Relaxed crystal structures

LiRuSb (P4/nmm), relaxed in r2SCAN:
{"group": "P4/nmm", "origin": 2, "cell": {"a": 4.227, "c": 6.376}, "sites": [["Li", "2c", 0.25, 0.25, 0.3018], ["Ru", "2a", 0.75, 0.25, 0], ["Sb", "2c", 0.25, 0.25, 0.7618]]}
